Relaxed structures from a DFT study of these cases:
- (cyclopentadienyl)tris(dimethylamido)hafnium adsorbed on a full inhibitor layer of butylamine (bound by BuNH2 + OH* → C4H10N* + H2O; 4.2 per nm²) on amorphous HfO2 with 6.7 OH per nm²
- the reaction [C4H9N]H* + HfCp(NMe2)3 → [C4H9N]Hf(C5H5)(NMe2)2* + HNMe2 (HfCp(NMe2)3 = (cyclopentadienyl)tris(dimethylamido)hafnium) at a full inhibitor layer of butylamine (bound by BuNH2 + OH* → C4H10N* + H2O; 4.2 per nm²) on amorphous HfO2 with 6.7 OH per nm²
- the reaction O-H* + HfCp(NMe2)3 → O-Hf(C5H5)(NMe2)2* + HNMe2 (HfCp(NMe2)3 = (cyclopentadienyl)tris(dimethylamido)hafnium) at a full inhibitor layer of butylamine (bound by BuNH2 + OH* → C4H10N* + H2O; 4.2 per nm²) on amorphous HfO2 with 6.7 OH per nm²
- (cyclopentadienyl)tris(dimethylamido)hafnium adsorbed on a full inhibitor layer of butylamine (bound by BuNH2 + OH* → C4H10N* + H2O; 4.2 per nm²), less one molecule per cell, on amorphous HfO2 with 6.7 OH per nm²
- the reaction [C4H10N]* + HfCp(NMe2)3 → NMe2* + [C4H10N]Hf(C5H5)(NMe2)2 (HfCp(NMe2)3 = (cyclopentadienyl)tris(dimethylamido)hafnium) at a full inhibitor layer of butylamine (bound by BuNH2 + OH* → C4H10N* + H2O; 4.2 per nm²), less one molecule per cell, on amorphous HfO2 with 6.7 OH per nm²
- the reaction O-H* + HfCp(NMe2)3 → O-Hf(C5H5)(NMe2)2* + HNMe2 (HfCp(NMe2)3 = (cyclopentadienyl)tris(dimethylamido)hafnium) at a full inhibitor layer of butylamine (bound by BuNH2 + OH* → C4H10N* + H2O; 4.2 per nm²), less one molecule per cell, on amorphous HfO2 with 6.7 OH per nm²

They can include metastable forms and reference structures, such as a clean host or a free molecule. Learned potentials proposed many of the starting structures, and made any amorphous part.

A slab (C31H82Hf29N8O58), relaxed in r2SCAN+rVV10 with the first 49 atoms held:
208
Lattice="11.0452 0 0 -0.3012 10.8186 0 0 0 35" pbc="T T F"
H 3.936 6.808 6
O 4.147 7.473 6.655
H 0.503 1.544 7.021
H 2.618 3.776 7.005
O 1.034 0.885 7.479
O 1.971 3.436 7.627
H 6.892 8.544 7.691
O 1.544 9.102 7.869
O 9.528 8.735 8.066
Hf 3.057 7.979 8.209
H 4.377 10.627 8.22
O 2.018 6.307 8.3
O 4.565 9.685 8.311
O 6.901 8.257 8.61
Hf -0.088 9.996 8.559
O 10.165 4.413 8.75
Hf 2.333 1.742 8.914
O 4.261 1.958 8.916
Hf 1.026 4.792 8.981
H 6.879 6.044 8.958
O 9.872 0.572 9.287
O 6.962 5.309 9.578
O 7.571 2.533 9.751
Hf 8.725 8.243 9.782
O 1.72 0.124 9.932
Hf 5.617 9.168 10.042
O 1.548 3.061 10.13
Hf 8.717 4.309 10.109
O 3.958 7.954 10.117
Hf 5.618 2.347 10.356
O 9.403 6.454 10.389
O 10.53 9.066 10.431
O 5.564 0.263 10.567
Hf 8.797 1.012 10.78
O 7.66 9.826 10.836
O 0.983 5.385 10.872
O 5.046 4.194 10.951
O 6.887 7.56 10.973
O 9.74 2.813 11.216
Hf 6.206 5.764 11.69
O 1.466 8.172 11.661
Hf 0.733 10.249 11.7
Hf -0.152 6.857 11.828
Hf 0.517 3.438 11.92
O 7.726 4.499 11.956
O 4.279 2.079 12.061
O 6.846 1.814 12.203
Hf 3.387 7.977 12.179
O 5.192 9.052 12.168
O 9.845 0.181 12.335
O 0.906 1.437 12.32
O 4.22 6.092 12.393
O 10.262 5.013 12.539
O 2.831 10.175 12.526
Hf 5.091 0.287 12.701
Hf 4.041 3.991 12.824
O 9.394 8.082 12.785
Hf 7.349 8.655 12.763
O 2.108 3.742 13.185
O 6.745 6.811 13.422
Hf 7.533 3.201 13.487
O 6.633 10.414 13.565
O 0.451 9.894 13.698
O 5.746 3.893 13.826
O 0.485 6.788 13.819
Hf 10.708 1.052 14.003
O 10.882 3.101 14.181
O 3.063 8.099 14.229
O 8.588 1.668 14.437
Hf 10.29 5.108 14.522
O 4.42 0.236 14.652
Hf 10.231 8.554 14.723
Hf 2.261 10.099 14.74
O 8.312 4.692 14.775
O 7.898 8.637 14.914
O 1.523 1.189 15.013
O 3.273 5.086 14.979
H 5.146 6.038 15.029
Hf 7.625 10.736 15.223
Hf 1.898 3.257 15.273
Hf 1.989 6.732 15.329
Hf 7.568 6.569 15.415
O 9.662 10.436 15.393
O 9.6 6.785 15.48
O 3.775 2.685 15.712
O 0.809 5.011 15.739
O 0.96 8.488 15.79
O 5.607 5.972 15.883
H 9.558 2.535 16.412
O 6.579 0.378 16.531
H 7.521 2.734 16.459
Hf 4.718 1.121 16.681
Hf 4.23 4.656 16.893
N 2.718 10.442 16.853
H 0.605 10.629 17.041
H 7.333 4.35 17.116
O 2.986 6.548 17.132
C 7.104 3.296 17.298
H 3.057 9.582 17.285
H 10.934 2.049 17.406
C 9.849 2.141 17.386
N 5.661 3.055 17.38
H 9.457 1.121 17.463
N 2.26 3.66 17.477
N 7.834 6.638 17.455
C 1.815 0.061 17.599
H 1.836 1.154 17.647
H 9.894 6.307 17.791
H 6.292 8.605 17.827
H 2.717 2.857 17.919
H 0.576 4.801 17.948
H 9.42 7.976 17.893
H 2.79 6.839 18.025
H 7.072 6.475 18.104
C 9.083 6.955 18.15
H 9.575 4.052 18.344
H 6.672 0.015 18.414
H 5.463 2.84 18.355
C 9.299 3.007 18.508
C 1.246 4.104 18.451
C 7.791 2.905 18.588
H 4.744 9.095 18.563
O 4.601 0.976 18.707
H 0.646 3.236 18.723
C 5.812 8.956 18.747
H 8.368 9.63 18.728
N 4.809 5.186 18.827
H 7.501 1.884 18.863
H 1.196 9.27 18.986
C 1.357 10.355 19.007
H 5.54 4.526 19.056
H 10.307 10.804 19.145
N 6.393 10.214 19.227
H 7.423 3.563 19.384
H 0.614 1.323 19.513
H 9.738 2.715 19.467
H 5.939 8.197 19.513
H 1.972 5.762 19.643
C 7.804 10.048 19.573
H 2.269 10.547 19.574
C 0.483 0.247 19.675
C 9.019 6.854 19.659
H 4.38 7.021 19.741
C 1.76 4.69 19.752
H 8.522 0.193 19.858
H 2.706 4.215 20
H 8.886 5.807 19.962
C 4.647 6.001 20.021
H 8.138 7.389 20.017
H 10.359 8.475 19.989
H 6.746 6.201 20.147
H 0.094 6.915 20.071
H 3.084 8.537 20.147
H 4.686 3.279 20.407
C 10.229 7.453 20.355
H 7.907 9.375 20.422
H 2.461 1.812 20.498
Hf 5.176 0.589 20.601
H 10.863 4.894 20.694
H 3.834 5.639 20.661
C 5.933 5.993 20.838
C 0.807 4.481 20.922
H 0.663 3.404 21.064
C 0.327 0.011 21.169
H 6.102 4.968 21.191
C 3.093 8.749 21.215
C 4.341 2.743 21.287
C 3.076 2.061 21.351
H 7.198 2.992 21.351
H 10.686 9.839 21.398
H 8.693 2.054 21.49
H 2.061 8.983 21.513
N 3.994 9.832 21.528
H 10.685 0.738 21.609
H 1.287 0.117 21.671
N 6.897 0.947 21.723
H 3.381 7.83 21.742
H 5.632 7.933 21.727
C 7.663 2.157 21.874
C 10.057 7.455 21.868
C 6.015 6.95 22.026
H 1.531 6.158 22.089
C 1.367 5.082 22.202
H 9.858 6.448 22.24
H 9.212 8.087 22.158
H 7.071 7.1 22.273
H 2.322 4.615 22.45
H -0.104 7.828 22.387
H 6.667 9.775 22.428
H 8.239 10.586 22.371
C 4.712 3.039 22.632
C 7.166 10.737 22.57
C 2.724 1.945 22.7
H 7.753 2.446 22.935
H 5.626 3.519 22.94
C 4.021 10.039 22.972
H 1.829 1.484 23.091
H 0.697 4.935 23.052
H 4.245 6.221 23.083
H 4.928 0.09 23.242
C 5.292 6.466 23.278
H 3.011 10.238 23.355
C 3.735 2.544 23.482
H 4.428 9.161 23.489
H 7.38 0.183 23.637
H 5.762 5.564 23.672
H 5.322 7.22 24.067
H 3.761 2.574 24.562

A slab (C29H75Hf29N7O58), relaxed in r2SCAN+rVV10 with the first 49 atoms held:
198
Lattice="11.0452 0 0 -0.3012 10.8186 0 0 0 35" pbc="T T F"
H 3.936 6.808 6
O 4.147 7.473 6.655
H 0.503 1.544 7.021
H 2.618 3.776 7.005
O 1.034 0.885 7.479
O 1.971 3.436 7.627
H 6.892 8.544 7.691
O 1.544 9.102 7.869
O 9.528 8.735 8.066
Hf 3.057 7.979 8.209
H 4.377 10.627 8.22
O 2.018 6.307 8.3
O 4.565 9.685 8.311
O 6.901 8.257 8.61
Hf -0.088 9.996 8.559
O 10.165 4.413 8.75
Hf 2.333 1.742 8.914
O 4.261 1.958 8.916
Hf 1.026 4.792 8.981
H 6.879 6.044 8.958
O 9.872 0.572 9.287
O 6.962 5.309 9.578
O 7.571 2.533 9.751
Hf 8.725 8.243 9.782
O 1.72 0.124 9.932
Hf 5.617 9.168 10.042
O 1.548 3.061 10.13
Hf 8.717 4.309 10.109
O 3.958 7.954 10.117
Hf 5.618 2.347 10.356
O 9.403 6.454 10.389
O 10.53 9.066 10.431
O 5.564 0.263 10.567
Hf 8.797 1.012 10.78
O 7.66 9.826 10.836
O 0.983 5.385 10.872
O 5.046 4.194 10.951
O 6.887 7.56 10.973
O 9.74 2.813 11.216
Hf 6.206 5.764 11.69
O 1.466 8.172 11.661
Hf 0.733 10.249 11.7
Hf -0.152 6.857 11.828
Hf 0.517 3.438 11.92
O 7.726 4.499 11.956
O 4.279 2.079 12.061
O 6.846 1.814 12.203
Hf 3.387 7.977 12.179
O 5.192 9.052 12.168
O 9.83 0.183 12.345
O 0.894 1.434 12.312
O 4.205 6.088 12.374
O 10.267 5.012 12.548
O 2.829 10.184 12.525
Hf 5.079 0.281 12.717
Hf 4.017 3.997 12.793
O 9.403 8.074 12.78
Hf 7.353 8.673 12.757
O 2.1 3.722 13.189
O 6.746 6.823 13.413
Hf 7.565 3.184 13.476
O 6.619 10.419 13.578
O 0.45 9.889 13.703
O 5.752 3.906 13.769
O 0.479 6.789 13.824
Hf 10.71 1.051 14.011
O 10.883 3.1 14.192
O 3.063 8.106 14.218
O 8.591 1.665 14.452
Hf 10.293 5.099 14.536
O 4.409 0.233 14.681
Hf 10.228 8.542 14.727
O 8.321 4.657 14.782
Hf 2.252 10.115 14.758
H 5.688 5.017 14.916
O 7.932 8.651 14.872
O 1.541 1.202 14.989
O 3.272 5.02 14.979
Hf 7.622 10.729 15.241
Hf 1.929 3.275 15.298
Hf 2.014 6.732 15.303
Hf 7.556 6.579 15.383
O 9.674 10.436 15.405
O 9.586 6.768 15.518
O 0.826 5.018 15.74
O 3.791 2.664 15.814
O 5.803 5.512 15.771
O 0.97 8.463 15.8
O 6.575 0.375 16.535
H 9.474 2.703 16.468
H 7.403 2.83 16.591
Hf 4.726 1.071 16.773
Hf 4.262 4.663 16.902
N 2.625 10.499 16.879
H 0.504 10.744 16.983
O 3.091 6.559 17.064
H 9.669 1.22 17.405
C 9.878 2.295 17.395
H 10.965 2.398 17.366
N 7.518 6.96 17.375
H 2.94 9.666 17.375
C 7.022 3.26 17.521
H 7.232 4.336 17.46
C 1.697 0.165 17.57
H 1.742 1.258 17.598
N 5.575 2.991 17.611
N 2.275 3.751 17.554
H 9.45 7.689 17.658
H 0.59 4.931 17.93
H 6.696 6.687 17.904
H 3.071 7.009 17.912
H 2.66 2.918 18.006
C 8.491 7.656 18.192
H 8.204 8.706 18.362
H 9.431 4.057 18.539
C 1.277 4.299 18.495
H 5.383 2.851 18.599
C 9.267 2.977 18.607
C 7.778 2.702 18.709
N 5.059 5.459 18.671
O 4.571 0.701 18.792
H 7.584 1.629 18.794
H 0.678 3.465 18.868
H 5.854 4.895 18.953
H 0.946 9.413 18.958
C 1.193 10.48 18.98
H 10.477 0.242 19.314
H 5.669 7.408 19.308
H 6.164 9.769 19.334
H 9.013 5.958 19.404
H 7.736 10.563 19.39
H 9.763 2.643 19.523
H 1.85 6.13 19.533
C 8.727 7.006 19.55
H 2.13 10.588 19.523
H 0.606 1.512 19.554
H 7.38 3.163 19.624
C 5.002 6.576 19.597
H 3.997 6.999 19.588
C 0.424 0.446 19.732
C 1.772 5.054 19.734
H 2.913 8.683 19.851
H 2.776 4.724 20.002
H 10.784 7.459 20.009
C 6.952 10.105 20.018
H 4.504 3.677 20.063
H 7.781 6.988 20.098
H 9.693 8.814 20.168
C 9.786 7.741 20.366
H 7.39 9.214 20.484
Hf 4.768 0.603 20.726
H 10.891 5.254 20.68
H 2.259 2.432 20.842
C 4.397 3.052 20.936
C 0.829 4.834 20.916
C 2.779 8.677 20.934
N 6.755 0.215 21.009
H 0.661 3.758 21.037
H 6.144 5.406 20.979
C 5.342 6.155 21.031
H 1.695 8.734 21.131
C 0.423 0.197 21.236
H 8.577 1.241 21.297
H 3.113 7.7 21.31
C 3.205 2.42 21.362
H 4.484 5.634 21.466
H -0.28 10.034 21.487
H 1.441 0.242 21.628
N 3.514 9.746 21.562
H 6.773 7.625 21.657
H 10.864 0.941 21.76
H 6.426 3.102 21.836
C 7.831 0.649 21.858
C 5.401 2.771 21.884
C 9.675 7.496 21.866
H 5.135 8.137 21.878
C 5.789 7.268 21.968
H 9.618 6.428 22.092
C 1.351 5.404 22.226
H 1.481 6.485 22.167
H 8.774 7.962 22.27
H 8.071 10.609 22.286
H 10.53 7.901 22.412
H 2.319 4.961 22.476
C 3.468 1.782 22.594
H 7.471 1.257 22.686
C 4.825 1.985 22.911
C 3.399 9.566 23
H 0.667 5.198 23.052
H 2.759 1.215 23.175
H 3.645 8.535 23.288
C 5.87 6.794 23.412
H 2.371 9.752 23.359
H 6.566 5.955 23.511
H 4.074 10.222 23.549
H 5.341 1.599 23.778
H 4.895 6.449 23.768
H 6.208 7.589 24.079

A slab (C20H59Hf28N5O58), relaxed in r2SCAN+rVV10 with the first 49 atoms held:
170
Lattice="11.0452 0 0 -0.3012 10.8186 0 0 0 30" pbc="T T F"
H 3.936 6.808 6
O 4.147 7.473 6.655
H 0.503 1.544 7.021
H 2.618 3.776 7.005
O 1.034 0.885 7.479
O 1.971 3.436 7.627
H 6.892 8.544 7.691
O 1.544 9.102 7.87
O 9.528 8.735 8.066
Hf 3.057 7.979 8.209
H 4.377 10.627 8.22
O 2.018 6.307 8.3
O 4.565 9.685 8.312
O 6.901 8.257 8.61
Hf -0.088 9.996 8.559
O 10.165 4.413 8.75
Hf 2.333 1.742 8.914
O 4.261 1.958 8.916
Hf 1.026 4.792 8.981
H 6.879 6.044 8.958
O 9.872 0.572 9.287
O 6.962 5.309 9.578
O 7.571 2.533 9.751
Hf 8.725 8.243 9.782
O 1.72 0.124 9.932
Hf 5.617 9.168 10.042
O 1.548 3.061 10.13
Hf 8.717 4.309 10.109
O 3.958 7.954 10.117
Hf 5.618 2.347 10.356
O 9.403 6.454 10.389
O 10.53 9.066 10.431
O 5.564 0.263 10.567
Hf 8.797 1.012 10.78
O 7.66 9.826 10.836
O 0.983 5.385 10.872
O 5.046 4.194 10.951
O 6.887 7.56 10.973
O 9.74 2.813 11.216
Hf 6.206 5.764 11.69
O 1.466 8.172 11.661
Hf 0.733 10.249 11.7
Hf -0.152 6.857 11.828
Hf 0.517 3.438 11.92
O 7.726 4.499 11.956
O 4.279 2.079 12.061
O 6.846 1.814 12.203
Hf 3.387 7.977 12.179
O 5.192 9.052 12.168
O 9.974 0.182 12.258
O 4.174 6.118 12.348
O 1.006 1.494 12.359
O 2.796 10.191 12.541
Hf 5.147 0.29 12.631
O 10.282 5.036 12.59
Hf 7.374 8.683 12.748
Hf 4.039 3.961 12.809
O 9.402 8.1 12.789
O 2.076 4.009 13.156
O 6.734 6.888 13.464
O 6.701 10.46 13.477
Hf 7.48 3.153 13.583
O 5.795 4.298 13.626
O 0.442 9.917 13.726
O 0.383 6.873 13.9
Hf 10.791 1.072 13.994
O -0.051 3.155 14.217
O 3.005 8.122 14.243
O 8.863 1.749 14.261
O 4.465 0.074 14.544
Hf 10.236 5.144 14.572
Hf 10.15 8.613 14.738
O 8.291 4.7 14.841
Hf 2.241 10.101 14.764
O 3.863 2.799 14.922
O 7.938 8.754 14.857
H 5.706 4.994 14.987
Hf 7.907 0.144 15.127
O 1.566 1.224 15.11
O 6.562 1.889 15.062
Hf 1.875 3.348 15.14
O 3.207 5.248 15.167
Hf 1.894 6.822 15.345
Hf 7.48 6.676 15.391
O 9.62 10.531 15.393
O 9.507 6.84 15.611
O 0.758 5.039 15.801
O 5.826 5.447 15.889
O 0.961 8.634 15.852
Hf 4.872 1.457 15.962
O 6.221 10.723 16.66
N 3.104 10.684 16.833
H 7.228 3.259 16.904
Hf 4.151 4.943 16.981
H 6.134 9.804 16.965
H 3.737 9.906 17.046
O 2.819 6.655 17.22
N 2.456 3.451 17.334
N 7.033 7.447 17.282
H 9.023 1.888 17.488
H 2.87 2.563 17.615
N 5.265 3.046 17.6
H 8.729 8.622 17.645
H 1.764 0.783 17.731
H 6.341 6.914 17.809
C 6.716 3.258 17.867
H 0.753 4.505 17.937
H 2.654 7.136 18.033
H 1.55 9.887 18.032
C 2.165 10.792 17.96
C 8.012 8.002 18.203
H 0.71 2.799 18.343
C 1.365 3.683 18.309
H 6.896 4.255 18.292
H 9.214 6.227 18.266
H 0.068 8.246 18.271
H 4.832 2.83 18.499
H 6.862 1.232 18.567
C 8.835 2.062 18.559
C 7.332 2.198 18.776
H 9.334 3.011 18.79
N 4.738 5.743 18.813
H 0.509 6.641 18.834
H 4.58 7.835 18.941
H 7.541 8.684 18.933
C 8.777 6.929 18.987
H 10.511 0.803 19.147
H 8.653 10.799 19.129
H 3.786 1.121 19.223
C 0.159 7.624 19.165
C 3.151 0.227 19.297
C 9.448 0.927 19.365
H 5.34 5.139 19.366
H 3.538 10.217 19.511
H 8.048 6.355 19.57
C 4.441 6.943 19.574
C 1.833 4.007 19.72
H 2.389 4.951 19.703
H 7.125 2.432 19.828
H 0.933 8.061 19.804
H 3.382 6.965 19.905
C 9.875 7.485 19.897
H 2.544 3.246 20.068
H 1.466 1.192 20.212
H -0.109 4.746 20.26
H 9.562 8.46 20.293
H 9.341 1.1 20.439
C 2.18 0.399 20.458
H 6.358 7.077 20.518
H 1.284 10.305 20.575
C 0.667 4.106 20.696
H 0.209 3.118 20.819
H 10.009 6.836 20.768
C 5.304 7.106 20.816
H 5.201 9.246 20.89
H 5.141 6.247 21.48
C 5.03 8.401 21.567
H 3.452 1.663 21.676
C 2.88 0.735 21.768
H 3.971 8.44 21.847
H 1.495 5.67 21.942
C 1.086 4.661 22.05
H 3.28 10.766 22.052
H 1.86 4.038 22.505
H 6.961 8.565 22.536
H 2.168 0.863 22.585
H 0.246 4.713 22.746
C 5.901 8.562 22.805
H 5.688 9.496 23.327
H 5.74 7.742 23.508

A slab (C31H82Hf29N8O58), relaxed in r2SCAN+rVV10 with the first 49 atoms held:
208
Lattice="11.0452 0 0 -0.3012 10.8186 0 0 0 35" pbc="T T F"
H 3.936 6.808 6
O 4.147 7.473 6.655
H 0.503 1.544 7.021
H 2.618 3.776 7.005
O 1.034 0.885 7.479
O 1.971 3.436 7.627
H 6.892 8.544 7.691
O 1.544 9.102 7.869
O 9.528 8.735 8.066
Hf 3.057 7.979 8.209
H 4.377 10.627 8.22
O 2.018 6.307 8.3
O 4.565 9.685 8.311
O 6.901 8.257 8.61
Hf -0.088 9.996 8.559
O 10.165 4.413 8.75
Hf 2.333 1.742 8.914
O 4.261 1.958 8.916
Hf 1.026 4.792 8.981
H 6.879 6.044 8.958
O 9.872 0.572 9.287
O 6.962 5.309 9.578
O 7.571 2.533 9.751
Hf 8.725 8.243 9.782
O 1.72 0.124 9.932
Hf 5.617 9.168 10.042
O 1.548 3.061 10.13
Hf 8.717 4.309 10.109
O 3.958 7.954 10.117
Hf 5.618 2.347 10.356
O 9.403 6.454 10.389
O 10.53 9.066 10.431
O 5.564 0.263 10.567
Hf 8.797 1.012 10.78
O 7.66 9.826 10.836
O 0.983 5.385 10.872
O 5.046 4.194 10.951
O 6.887 7.56 10.973
O 9.74 2.813 11.216
Hf 6.206 5.764 11.69
O 1.466 8.172 11.661
Hf 0.733 10.249 11.7
Hf -0.152 6.857 11.828
Hf 0.517 3.438 11.92
O 7.726 4.499 11.956
O 4.279 2.079 12.061
O 6.846 1.814 12.203
Hf 3.387 7.977 12.179
O 5.192 9.052 12.168
O 10.002 0.189 12.238
O 1.022 1.516 12.374
O 4.171 6.118 12.358
O 2.794 10.189 12.535
Hf 5.142 0.288 12.626
O 10.278 5.034 12.594
Hf 7.368 8.692 12.741
Hf 4.041 3.945 12.819
O 9.399 8.102 12.77
O 2.074 4.074 13.208
O 6.715 6.891 13.462
O 6.7 10.47 13.456
Hf 7.451 3.158 13.589
O 5.777 4.315 13.654
O 0.446 9.929 13.721
O 0.38 6.88 13.902
Hf 10.799 1.087 14
O 8.856 1.749 14.213
O 3.026 8.112 14.24
O -0.043 3.168 14.259
O 4.461 0.061 14.533
Hf 10.226 5.148 14.574
Hf 10.145 8.6 14.709
O 3.834 2.762 14.846
O 7.93 8.751 14.823
Hf 2.237 10.096 14.757
O 8.268 4.694 14.866
Hf 7.899 0.141 15.11
O 1.553 1.237 15.146
O 6.555 1.893 15.078
Hf 1.9 3.386 15.187
H 5.522 5.036 15.25
O 3.239 5.225 15.411
Hf 7.425 6.653 15.359
Hf 1.926 6.81 15.353
O 9.613 10.518 15.353
O 9.458 6.841 15.589
O 0.75 5.084 15.798
O 0.982 8.63 15.819
Hf 4.837 1.46 15.934
O 5.754 5.501 16.098
H 8.671 1.938 16.547
O 6.167 10.638 16.582
H 7.048 3.572 16.824
H 6.076 9.688 16.799
N 3.075 10.715 16.827
H 3.687 9.936 17.085
N 6.933 7.618 17.171
Hf 4.088 5.043 17.345
O 2.757 6.764 17.296
H 8.67 8.752 17.304
N 2.404 3.56 17.47
H 10.657 0.837 17.645
C 8.826 2.015 17.632
N 5.193 3.036 17.623
H 0.295 3.254 17.576
H 9.344 2.979 17.712
H 1.207 10.179 17.663
H 2.768 2.671 17.805
C 6.655 3.295 17.8
H 6.348 7.062 17.788
C 2.356 0.014 17.884
H 1.944 1.025 17.858
H 10.787 8.789 17.87
H 2.547 7.379 18.003
C 7.976 8.229 17.971
H 8.904 10.743 18.023
H 9.133 6.433 18.129
H 0.264 7.137 18.111
C 9.697 0.888 18.16
H 6.939 1.183 18.226
C 1.092 3.742 18.159
H 0.842 4.803 18.163
C 7.486 2.122 18.338
H 6.792 4.185 18.432
H 4.855 2.694 18.522
H 4.585 7.764 18.48
C 0.01 8.063 18.634
H 7.583 9.008 18.645
C 8.749 7.211 18.802
H 0.905 8.431 19.133
H 9.875 1.004 19.23
H 2.959 9.452 19.221
N 4.573 5.783 19.343
C 2.605 10.489 19.259
H 7.699 2.217 19.408
H 5.556 9.876 19.4
H 3.804 0.267 19.451
H 1.345 2.105 19.464
H 8.043 6.709 19.464
C 4.499 7.274 19.462
H 9.965 3.099 19.596
C 1.077 3.156 19.557
H 2.135 6.154 19.566
C 9.904 7.812 19.585
H 3.559 2.38 19.937
H 3.518 7.584 19.858
H 6.543 7.67 19.989
H 7.695 4.003 20.122
H 9.589 8.746 20.068
H 0.647 10.239 20.126
H 1.849 3.645 20.154
C 10.789 3.259 20.291
H 6.204 2.469 20.388
H 10.211 7.14 20.39
C 5.551 7.941 20.351
C 5.522 9.463 20.416
C 1.624 10.639 20.418
H 0.696 5.712 20.47
H 6.785 6.06 20.55
C 1.668 6.215 20.545
H 1.767 0.876 20.622
H 10.673 4.278 20.655
H 8.939 5.069 20.772
H 1.435 7.265 20.778
H 7.647 9.707 20.818
C 4.045 2.576 20.877
H 4.585 9.8 20.857
C 8.003 4.555 21.001
C 5.434 2.627 21.12
H 10.741 1.26 21.164
C 6.684 10.01 21.239
H 6.963 0.281 21.283
Hf 4.478 4.995 21.418
N 6.977 5.517 21.387
H 5.466 7.563 21.374
C 10.643 2.302 21.471
N 2.505 5.625 21.548
H 2.32 8.939 21.576
C 2.083 9.995 21.717
H 8.185 3.859 21.818
H 9.667 2.406 21.947
H 8.436 6.955 21.955
C 3.379 2.81 22.102
H 2.974 10.491 22.11
H 0.349 2.487 22.242
H 2.313 2.856 22.245
H 6.641 9.639 22.267
C 7.575 6.424 22.379
C 5.624 2.901 22.49
H 1.307 10.06 22.484
H 3.506 7.647 22.629
H 0.874 4.862 22.661
H 6.846 7.14 22.742
C 1.746 5.529 22.778
H 6.574 3.01 22.99
C 4.354 3.007 23.095
H 1.348 6.51 23.085
H 7.924 5.832 23.226
N 4.725 6.044 23.226
C 4.122 7.338 23.47
H 2.358 5.15 23.597
H 4.884 8.121 23.637
H 4.159 3.235 24.131
H 6.011 4.749 24.296
C 5.407 5.643 24.438
H 3.488 7.331 24.372
H 6.077 6.434 24.812
H 4.69 5.442 25.254
